Relaxed structures from a DFT study of one H2 molecule in amorphous SiO2 with one OH group to six Si (modelled as Si36O75H6)

They can include metastable forms, forms that only their symmetry keeps from distorting, and reference structures, such as a clean host or a free molecule. Many lattices were held, and may come from another functional. Learned potentials proposed many of the starting structures, and made any amorphous part.

A cell of the film with one added H2 (8 H, 75 O and 36 Si atoms), relaxed in r2SCAN+rVV10:
119
Lattice="11.9688 -0.2539 -0.1469 -0.2523 11.9555 0.0988 -0.1467 0.0987 11.6706" pbc="T T T"
Si 11.305 1.595 -0.052
O 10.859 9.962 -0.032
O 3.479 0.843 0.064
O 7.781 3.166 0.081
O 5.174 3.304 0.319
Si 8.056 4.768 0.286
O 0.917 1.597 0.373
Si -0.001 4.666 0.359
Si 4.972 9.147 0.368
O 6.622 5.477 0.544
O 4.879 10.766 0.657
Si 5.146 4.844 0.834
O 10.576 1.166 1.322
O 8.84 8.834 1.293
O 9.051 5.107 1.524
O 5.421 8.385 1.708
O 11.605 4.31 1.797
H 1.628 7.409 2.04
H 5.623 0.05 2.238
H 1.928 6.744 2.197
H 6.161 8.675 2.26
O 4.783 4.88 2.382
Si 10.17 4.563 2.535
Si 10.854 0.184 2.579
O 5.443 0.937 2.583
O 9.495 10.981 2.668
O 0.086 11.691 2.727
Si 9.099 9.42 2.782
O 2.874 0.329 2.912
O 9.547 3.236 3.231
Si 4.147 1.143 3.533
H 10.295 7.635 3.556
O 10.253 8.605 3.559
O 7.669 9.412 3.583
Si 1.397 11.428 3.623
O 3.879 2.728 3.685
O 10.54 5.61 3.741
Si 4.586 4.194 3.824
O 1.745 9.829 3.815
O 10.682 1.027 3.982
Si 10.147 2.464 4.524
O 6.051 4.095 4.49
O 3.603 5.195 4.622
O 1.044 5.63 4.905
O 4.083 9.769 4.948
O 1.343 0.048 5.007
O 4.386 0.503 5.022
Si 11.465 5.1 5.009
O 11.27 3.478 5.131
Si 2.573 9.203 5.091
Si 7.56 10.042 5.096
H 9.221 11.634 5.141
O 6.316 11.055 5.195
O 2.631 7.61 5.274
H 6.217 3.775 5.389
Si 2.511 6.001 5.46
O 8.917 10.8 5.52
Si 4.769 11.064 5.637
O 9.061 2.183 5.698
O 7.364 8.83 6.142
O 10.971 5.94 6.296
O 1.909 9.873 6.442
Si 1.007 11.238 6.518
O 11.461 10.531 6.63
O 2.679 5.527 7.014
Si 8.613 2.853 7.116
O 7.013 3.134 7.086
O 8.483 6.666 7.098
O 4.53 10.911 7.229
O 9.366 4.238 7.336
Si 9.797 5.774 7.398
Si 8.167 8.222 7.396
O 1.77 0.33 7.534
O 1.918 3.032 7.473
O 4.495 3.634 7.557
O 9.6 8.929 7.606
Si 2.995 4.187 7.878
Si 10.535 10.189 7.898
O 5.566 1.222 8.015
O 11.638 1.554 8.043
Si 5.776 2.806 8.093
Si 1.297 1.728 8.203
H 2.285 9.135 8.3
O 9.662 11.48 8.309
O 9.014 1.915 8.371
Si 5.1 11.643 8.542
O 7.282 8.401 8.735
Si 10.282 0.988 8.758
O 10.406 6.169 8.834
O 6.484 10.919 8.964
O 11.535 9.856 9.122
O 2.682 9.202 9.178
O 2.893 4.476 9.462
O 6.143 3.217 9.607
O 1.876 1.727 9.702
Si 6.951 9.599 9.774
O 4.131 11.609 9.838
O 2.076 6.817 10.175
O 10.545 0.892 10.355
Si 9.963 6.334 10.373
Si 2.263 8.384 10.5
O 8.627 5.45 10.631
O 8.268 10.041 10.606
Si 2.567 5.405 10.743
O 9.643 7.859 10.724
O 5.837 9.044 10.788
Si 0.038 10.181 10.809
O 1.063 11.396 11.016
Si 1.847 0.943 11.111
O 0.837 8.831 11.141
O 5.989 1.119 11.241
Si 6.219 2.713 11.151
O 11.009 3.259 11.23
Si 4.669 0.166 11.257
O 11.192 5.867 11.299
Si 9.327 9.225 11.505
O 3.88 5.693 11.631
O 3.388 8.67 11.617
O 1.426 4.716 11.685

A cell of the film with one added H2 (8 H, 75 O and 36 Si atoms), relaxed in r2SCAN+rVV10:
119
Lattice="11.9688 -0.2539 -0.1469 -0.2523 11.9555 0.0988 -0.1467 0.0987 11.6706" pbc="T T T"
Si 11.298 1.597 -0.051
O 1.556 4.628 0.019
O 10.868 9.963 -0.037
O 3.474 0.846 0.066
O 7.769 3.172 0.081
O 5.163 3.302 0.331
Si 8.04 4.775 0.289
O 0.91 1.599 0.372
Si -0.018 4.67 0.361
Si 4.976 9.148 0.361
O 6.604 5.48 0.547
O 4.871 10.765 0.658
Si 5.131 4.843 0.843
O 10.572 1.167 1.325
O 8.852 8.831 1.293
O 9.034 5.109 1.529
O 5.434 8.38 1.695
O 11.592 4.316 1.801
H 6.173 8.672 2.247
H 5.642 0.063 2.256
O 4.775 4.881 2.394
Si 10.156 4.565 2.538
Si 10.853 0.187 2.582
O 5.446 0.95 2.589
O 9.5 10.98 2.667
O 0.087 11.7 2.732
Si 9.103 9.419 2.783
O 2.879 0.328 2.911
O 9.536 3.236 3.232
Si 4.147 1.145 3.538
H 10.288 7.632 3.565
O 10.251 8.602 3.567
O 7.671 9.413 3.58
Si 1.4 11.433 3.625
O 3.871 2.729 3.695
O 10.524 5.611 3.746
Si 4.575 4.196 3.836
O 1.743 9.835 3.822
O 10.674 1.028 3.985
Si 10.136 2.465 4.526
O 6.038 4.099 4.506
O 3.59 5.195 4.634
O 1.029 5.638 4.905
O 1.352 0.06 5.008
O 4.386 0.5 5.025
Si 11.452 5.102 5.012
O 4.08 9.765 4.956
O 11.259 3.48 5.133
Si 2.569 9.207 5.098
Si 7.56 10.043 5.092
H 9.219 11.638 5.136
O 6.313 11.053 5.187
O 2.62 7.613 5.28
H 6.201 3.781 5.405
Si 2.496 6.004 5.466
O 8.914 10.806 5.518
Si 4.77 11.062 5.64
O 9.049 2.185 5.699
O 7.366 8.832 6.138
O 10.958 5.939 6.3
O 1.906 9.88 6.449
Si 1.01 11.25 6.519
O 11.46 10.553 6.625
O 2.66 5.534 7.022
Si 8.601 2.852 7.118
O 7.002 3.133 7.093
O 8.473 6.669 7.11
O 4.539 10.909 7.233
O 9.353 4.238 7.339
Si 9.786 5.772 7.404
Si 8.175 8.232 7.393
O 1.775 0.337 7.538
O 1.905 3.038 7.471
O 4.482 3.644 7.557
O 9.618 8.926 7.583
Si 2.981 4.192 7.883
Si 10.539 10.193 7.891
O 5.539 1.231 8.018
O 11.631 1.548 8.044
Si 5.759 2.814 8.097
Si 1.29 1.732 8.204
H 2.286 9.15 8.293
O 9.656 11.473 8.313
O 9.007 1.911 8.37
H 4.799 6.687 8.532
Si 5.096 11.651 8.547
O 7.306 8.436 8.736
Si 10.274 0.985 8.759
O 10.398 6.161 8.84
O 6.49 10.949 8.973
H 5.262 6.467 9.074
O 11.541 9.858 9.113
O 2.698 9.194 9.167
O 2.873 4.466 9.469
O 6.125 3.224 9.612
O 1.87 1.736 9.703
Si 6.961 9.626 9.777
O 4.125 11.607 9.841
O 2.072 6.815 10.169
O 10.537 0.893 10.356
Si 9.949 6.341 10.375
Si 2.271 8.382 10.49
O 8.608 5.465 10.636
O 8.271 10.065 10.622
Si 2.555 5.404 10.745
O 9.636 7.872 10.71
O 5.842 9.06 10.78
Si 0.045 10.183 10.8
O 1.065 11.4 11.008
Si 1.843 0.949 11.11
O 0.847 8.835 11.128
O 5.982 1.121 11.244
Si 6.207 2.716 11.155
O 10.996 3.262 11.232
Si 4.663 0.166 11.26
O 11.172 5.874 11.308
Si 9.331 9.233 11.504
O 3.863 5.687 11.641
O 3.396 8.66 11.609

A cell of the film with one added H2 (8 H, 75 O and 36 Si atoms), relaxed in r2SCAN+rVV10:
119
Lattice="11.9688 -0.2539 -0.1469 -0.2523 11.9555 0.0988 -0.1467 0.0987 11.6706" pbc="T T T"
Si 11.301 1.598 -0.058
O 10.873 9.956 -0.044
O 3.478 0.845 0.069
O 7.768 3.17 0.077
O 5.162 3.299 0.321
Si 8.037 4.772 0.291
O 0.915 1.605 0.363
Si -0.021 4.672 0.361
Si 4.985 9.15 0.357
O 6.602 5.474 0.558
O 4.876 10.764 0.664
Si 5.128 4.836 0.843
O 10.579 1.167 1.319
O 8.854 8.823 1.276
O 9.032 5.104 1.53
O 5.447 8.377 1.687
O 11.59 4.312 1.8
H 6.178 8.678 2.246
H 5.653 0.07 2.26
O 4.764 4.868 2.392
Si 10.153 4.558 2.538
Si 10.862 0.182 2.572
O 5.458 0.954 2.603
O 9.514 10.97 2.648
O 0.1 11.703 2.724
Si 9.108 9.412 2.765
O 2.889 0.335 2.914
O 9.536 3.225 3.227
Si 4.158 1.141 3.552
H 10.281 7.62 3.556
O 10.25 8.59 3.551
O 7.675 9.417 3.56
Si 1.41 11.436 3.622
O 3.888 2.723 3.727
O 10.516 5.601 3.749
Si 4.578 4.198 3.843
O 1.754 9.838 3.817
O 10.675 1.018 3.978
Si 10.136 2.454 4.52
O 6.044 4.129 4.51
O 3.589 5.195 4.636
O 1.026 5.629 4.891
O 1.355 0.059 5.005
O 4.389 0.481 5.033
Si 11.45 5.092 5.009
O 4.091 9.747 4.958
O 11.258 3.469 5.129
Si 2.573 9.201 5.093
Si 7.573 10.041 5.076
H 9.237 11.635 5.115
O 6.321 11.043 5.187
O 2.606 7.608 5.271
H 6.212 3.788 5.401
Si 2.487 6 5.462
O 8.926 10.805 5.498
Si 4.778 11.044 5.644
O 9.049 2.17 5.692
O 7.393 8.823 6.115
O 10.963 5.927 6.301
O 1.912 9.877 6.443
Si 1.014 11.245 6.514
H 5.532 6.604 6.57
O 11.465 10.546 6.618
O 2.633 5.527 7.018
Si 8.598 2.84 7.109
O 6.997 3.11 7.083
O 8.48 6.667 7.115
H 5.214 6.829 7.205
O 4.549 10.891 7.237
O 9.34 4.232 7.321
Si 9.787 5.761 7.401
Si 8.18 8.231 7.386
O 1.78 0.327 7.536
O 1.915 3.026 7.467
O 4.486 3.662 7.553
O 9.624 8.922 7.588
Si 2.978 4.192 7.877
Si 10.546 10.189 7.887
O 5.499 1.233 8.014
O 11.64 1.544 8.043
Si 5.752 2.812 8.09
Si 1.299 1.724 8.202
H 2.296 9.145 8.287
O 9.663 11.471 8.307
O 9.013 1.907 8.364
Si 5.09 11.65 8.548
O 7.293 8.45 8.716
Si 10.28 0.982 8.754
O 10.401 6.134 8.841
O 6.496 10.97 8.974
O 11.552 9.86 9.108
O 2.707 9.192 9.161
O 2.877 4.469 9.464
O 6.13 3.216 9.603
O 1.883 1.729 9.699
Si 6.965 9.638 9.765
O 4.125 11.594 9.847
O 2.08 6.816 10.162
O 10.54 0.892 10.351
Si 9.947 6.335 10.372
Si 2.28 8.382 10.485
O 8.602 5.467 10.639
O 8.281 10.067 10.606
Si 2.555 5.404 10.742
O 9.637 7.871 10.686
O 5.849 9.072 10.772
Si 0.052 10.182 10.797
O 1.069 11.401 11.011
Si 1.849 0.948 11.108
Si 6.208 2.713 11.148
O 0.857 8.835 11.124
O 5.984 1.118 11.241
O 10.996 3.263 11.228
Si 4.665 0.162 11.262
O 11.166 5.876 11.315
Si 9.335 9.229 11.489
O 3.863 5.684 11.639
O 3.407 8.659 11.602
O 1.405 4.731 11.685

A cell of the film with one added H2 (8 H, 75 O and 36 Si atoms), relaxed in r2SCAN+rVV10:
119
Lattice="11.9688 -0.2539 -0.1469 -0.2523 11.9555 0.0988 -0.1467 0.0987 11.6706" pbc="T T T"
Si 11.283 1.604 -0.049
O 10.835 9.971 -0.032
O 3.456 0.85 0.069
O 7.76 3.174 0.084
O 5.152 3.316 0.319
Si 8.036 4.776 0.286
O 0.895 1.608 0.376
Si -0.022 4.675 0.356
Si 4.951 9.157 0.369
O 6.602 5.486 0.545
O 4.86 10.775 0.658
Si 5.126 4.855 0.836
O 10.554 1.173 1.324
O 8.814 8.847 1.294
O 9.033 5.116 1.523
O 5.402 8.394 1.708
O 11.589 4.323 1.797
H 1.703 7.359 2.008
H 1.798 6.654 2.234
H 5.615 0.068 2.252
H 6.138 8.689 2.264
O 4.77 4.889 2.387
Si 10.153 4.573 2.534
Si 10.833 0.193 2.582
O 5.42 0.956 2.584
O 9.475 10.991 2.672
O 0.065 11.7 2.729
Si 9.073 9.431 2.784
O 2.852 0.339 2.913
O 9.53 3.246 3.23
Si 4.123 1.156 3.534
H 10.264 7.641 3.558
O 10.22 8.611 3.564
O 7.641 9.43 3.583
Si 1.377 11.437 3.625
O 3.851 2.741 3.686
O 10.521 5.621 3.74
Si 4.565 4.204 3.828
O 1.724 9.84 3.819
O 10.663 1.037 3.984
Si 10.129 2.475 4.524
O 6.027 4.096 4.498
O 3.584 5.208 4.624
O 1.024 5.643 4.907
O 1.323 0.059 5.009
O 4.362 0.515 5.023
Si 11.445 5.113 5.009
O 4.063 9.781 4.951
O 11.252 3.491 5.131
Si 2.554 9.214 5.095
Si 7.536 10.057 5.097
H 9.201 11.645 5.14
O 6.293 11.072 5.199
O 2.612 7.622 5.28
H 6.191 3.78 5.397
Si 2.492 6.013 5.463
O 8.894 10.812 5.521
Si 4.746 11.078 5.64
O 9.044 2.195 5.699
O 7.339 8.844 6.14
O 10.949 5.953 6.294
O 1.888 9.884 6.446
Si 0.986 11.249 6.52
O 11.439 10.542 6.63
O 2.661 5.538 7.016
Si 8.593 2.865 7.116
O 6.993 3.141 7.086
O 8.46 6.679 7.095
O 4.505 10.925 7.231
O 9.343 4.252 7.334
Si 9.774 5.787 7.396
Si 8.142 8.235 7.394
O 1.749 0.341 7.537
O 1.901 3.043 7.477
O 4.478 3.647 7.556
O 9.575 8.943 7.605
Si 2.978 4.199 7.88
Si 10.512 10.201 7.897
O 5.541 1.233 8.02
O 11.619 1.568 8.046
Si 5.756 2.817 8.094
Si 1.277 1.739 8.206
H 2.266 9.147 8.3
O 9.642 11.493 8.308
O 8.996 1.929 8.372
Si 5.077 11.655 8.546
O 7.257 8.41 8.732
Si 10.263 1.001 8.759
O 10.382 6.182 8.832
O 6.46 10.929 8.965
O 11.511 9.865 9.122
O 2.664 9.211 9.179
O 2.882 4.489 9.464
O 6.125 3.228 9.608
O 1.856 1.739 9.705
Si 6.927 9.608 9.773
O 4.107 11.619 9.841
O 2.055 6.827 10.177
O 10.524 0.901 10.356
Si 9.941 6.343 10.372
Si 2.242 8.394 10.501
O 8.607 5.456 10.63
O 8.246 10.049 10.604
Si 2.548 5.415 10.745
O 9.618 7.867 10.728
O 5.814 9.052 10.788
Si 0.015 10.191 10.809
O 1.038 11.408 11.014
Si 1.825 0.954 11.113
O 0.816 8.842 11.139
O 5.966 1.13 11.242
Si 6.198 2.723 11.152
O 10.984 3.268 11.233
Si 4.647 0.176 11.261
O 11.172 5.875 11.295
Si 9.302 9.234 11.506
O 3.857 5.705 11.639
O 3.365 8.68 11.62
O 1.404 4.721 11.68

A cell of the film with one added H2 (8 H, 75 O and 36 Si atoms), relaxed in r2SCAN+rVV10:
119
Lattice="11.9688 -0.2539 -0.1469 -0.2523 11.9555 0.0988 -0.1467 0.0987 11.6706" pbc="T T T"
Si 11.268 1.602 -0.051
O 1.52 4.636 0.027
O 10.817 9.956 -0.045
O 3.436 0.832 0.066
O 7.726 3.165 0.093
O 5.118 3.309 0.304
Si 8.002 4.765 0.314
Si 4.96 9.15 0.35
O 0.881 1.609 0.373
Si -0.053 4.673 0.374
O 6.569 5.474 0.573
O 4.854 10.764 0.661
Si 5.091 4.841 0.844
O 8.732 8.863 1.224
O 10.544 1.169 1.324
O 8.997 5.094 1.555
O 5.414 8.373 1.68
O 11.557 4.306 1.813
H 5.605 0.076 2.243
H 6.126 8.685 2.256
O 4.724 4.862 2.392
Si 10.814 0.168 2.567
O 5.407 0.96 2.583
Si 10.122 4.543 2.557
O 9.455 10.968 2.624
Si 9.011 9.422 2.717
O 0.05 11.682 2.725
O 2.84 0.335 2.903
O 9.505 3.206 3.237
Si 4.109 1.143 3.537
H 10.155 7.59 3.493
O 10.149 8.559 3.46
O 7.594 9.436 3.538
Si 1.366 11.434 3.62
O 3.83 2.724 3.714
Si 4.539 4.189 3.841
O 10.489 5.576 3.776
O 1.719 9.84 3.82
O 10.625 0.987 3.982
Si 10.106 2.429 4.527
O 6.008 4.089 4.497
O 3.568 5.196 4.646
O 1.005 5.617 4.915
O 4.064 9.752 4.942
O 1.313 0.066 5
O 4.354 0.485 5.016
Si 11.433 5.054 5.026
O 11.249 3.429 5.122
H 11.648 8.333 5.099
Si 2.545 9.209 5.095
Si 7.53 10.034 5.069
H 9.215 11.608 5.099
O 6.292 11.049 5.217
O 2.592 7.614 5.279
H 6.178 3.749 5.388
Si 2.469 6.006 5.471
O 8.901 10.775 5.474
Si 4.739 11.05 5.638
O 9.022 2.16 5.703
H -0.042 8.187 5.808
O 7.364 8.797 6.087
O 10.942 5.84 6.343
O 1.909 9.91 6.446
Si 0.994 11.265 6.518
O 11.447 10.565 6.638
O 2.631 5.553 7.031
Si 8.549 2.814 7.118
O 6.947 3.076 7.069
O 8.464 6.656 7.104
O 4.484 10.901 7.227
O 9.27 4.209 7.366
Si 9.748 5.728 7.424
Si 8.152 8.219 7.366
O 1.754 0.362 7.529
O 1.866 3.061 7.48
O 4.449 3.666 7.564
O 9.588 8.925 7.572
Si 2.947 4.211 7.89
Si 10.518 10.182 7.891
O 5.438 1.232 8.03
O 11.597 1.556 8.049
Si 5.71 2.806 8.093
Si 1.258 1.748 8.206
H 2.241 9.143 8.29
O 9.641 11.464 8.315
O 8.959 1.878 8.371
Si 5.033 11.644 8.542
O 7.246 8.433 8.685
Si 10.244 0.977 8.761
O 10.359 6.121 8.858
O 6.44 10.954 8.941
O 11.509 9.824 9.115
O 2.644 9.202 9.167
O 2.848 4.485 9.477
O 6.114 3.217 9.599
O 1.842 1.746 9.704
Si 6.921 9.627 9.731
O 4.082 11.579 9.85
O 2.031 6.825 10.178
O 10.507 0.895 10.358
Si 9.91 6.329 10.389
Si 2.236 8.391 10.496
O 8.254 10.07 10.537
O 8.57 5.457 10.663
O 9.593 7.865 10.692
Si 2.518 5.416 10.755
O 5.825 9.069 10.765
Si 0.005 10.179 10.804
O 1.007 11.414 10.994
Si 1.806 0.952 11.107
Si 6.17 2.716 11.145
O 5.938 1.122 11.231
O 10.963 3.267 11.236
O 0.823 8.847 11.157
Si 4.627 0.158 11.26
O 11.132 5.88 11.333
Si 9.277 9.239 11.459
O 3.828 5.702 11.648
O 3.379 8.667 11.595

A cell of the film with one added H2 (8 H, 75 O and 36 Si atoms), relaxed in r2SCAN+rVV10:
119
Lattice="11.9688 -0.2539 -0.1469 -0.2523 11.9555 0.0988 -0.1467 0.0987 11.6706" pbc="T T T"
Si 11.353 1.622 -0.024
O 1.615 4.652 0.037
O 10.874 9.98 -0.007
O 3.518 0.848 0.106
O 7.82 3.18 0.123
O 5.21 3.329 0.338
Si 8.098 4.784 0.313
O 0.966 1.628 0.399
Si 0.039 4.697 0.375
Si 5.001 9.158 0.386
O 6.665 5.496 0.573
O 4.933 10.776 0.683
Si 5.187 4.867 0.859
O 10.625 1.194 1.349
O 8.838 8.887 1.321
O 9.097 5.132 1.544
O 5.448 8.38 1.717
O 11.653 4.355 1.815
H 5.671 0.065 2.283
H 6.182 8.669 2.278
O 4.835 4.897 2.412
Si 10.894 0.211 2.607
O 5.466 0.955 2.602
Si 10.219 4.597 2.558
O 9.52 11.025 2.698
Si 9.093 9.473 2.81
O 0.114 11.694 2.752
O 2.904 0.315 2.922
O 9.601 3.269 3.255
Si 4.159 1.157 3.539
H 7.351 6.269 3.576
H 10.258 7.665 3.589
O 10.217 8.634 3.606
O 7.66 9.505 3.604
Si 1.427 11.422 3.642
O 3.863 2.741 3.66
Si 4.606 4.186 3.838
O 10.587 5.643 3.765
O 1.773 9.825 3.84
O 10.739 1.061 4.008
H 7.54 6.851 4.002
Si 10.201 2.498 4.549
O 6.064 4.019 4.505
O 3.651 5.196 4.655
O 1.093 5.668 4.924
O 1.384 0.049 5.026
O 4.395 0.547 5.041
Si 11.514 5.137 5.031
O 4.11 9.814 4.973
Si 2.612 9.216 5.117
Si 7.573 10.109 5.128
O 11.322 3.515 5.157
H 9.241 11.692 5.178
O 2.703 7.625 5.3
O 6.332 11.121 5.256
H 6.224 3.738 5.417
Si 2.563 6.016 5.486
O 8.936 10.856 5.551
O 9.117 2.212 5.724
Si 4.778 11.115 5.67
O 7.389 8.877 6.154
O 11.022 5.978 6.319
O 1.931 9.873 6.468
Si 1.041 11.248 6.541
O 11.49 10.557 6.654
O 2.722 5.542 7.04
Si 8.662 2.887 7.138
O 7.059 3.146 7.111
O 8.522 6.71 7.08
O 9.397 4.284 7.341
O 4.52 10.957 7.258
Si 9.831 5.818 7.404
Si 8.193 8.258 7.402
O 1.98 3.041 7.505
O 1.812 0.34 7.552
O 4.55 3.664 7.59
O 9.618 8.973 7.633
Si 3.046 4.206 7.908
Si 10.56 10.227 7.923
O 5.602 1.245 8.054
O 11.694 1.579 8.073
Si 5.826 2.828 8.125
Si 1.352 1.738 8.23
H 2.315 9.162 8.318
O 9.695 11.524 8.329
O 9.076 1.968 8.402
Si 5.12 11.666 8.571
O 7.304 8.408 8.742
Si 10.332 1.025 8.786
O 10.417 6.22 8.848
O 6.5 10.921 8.969
O 11.556 9.894 9.149
O 2.704 9.236 9.2
O 2.941 4.499 9.492
O 6.201 3.237 9.637
O 1.932 1.725 9.729
Si 6.969 9.604 9.783
O 4.164 11.629 9.875
O 2.121 6.843 10.192
O 10.594 0.917 10.382
Si 9.988 6.357 10.393
Si 2.287 8.412 10.519
O 8.665 5.452 10.649
O 8.285 10.054 10.614
Si 2.613 5.434 10.767
O 9.65 7.871 10.774
O 5.855 9.047 10.797
Si 0.058 10.202 10.838
Si 1.889 0.954 11.145
O 1.087 11.411 11.062
Si 6.261 2.732 11.181
O 0.853 8.845 11.152
Si 4.711 0.181 11.295
O 6.028 1.139 11.273
O 11.052 3.285 11.256
O 11.231 5.89 11.3
Si 9.337 9.249 11.532
O 3.404 8.705 11.643
O 3.922 5.723 11.662
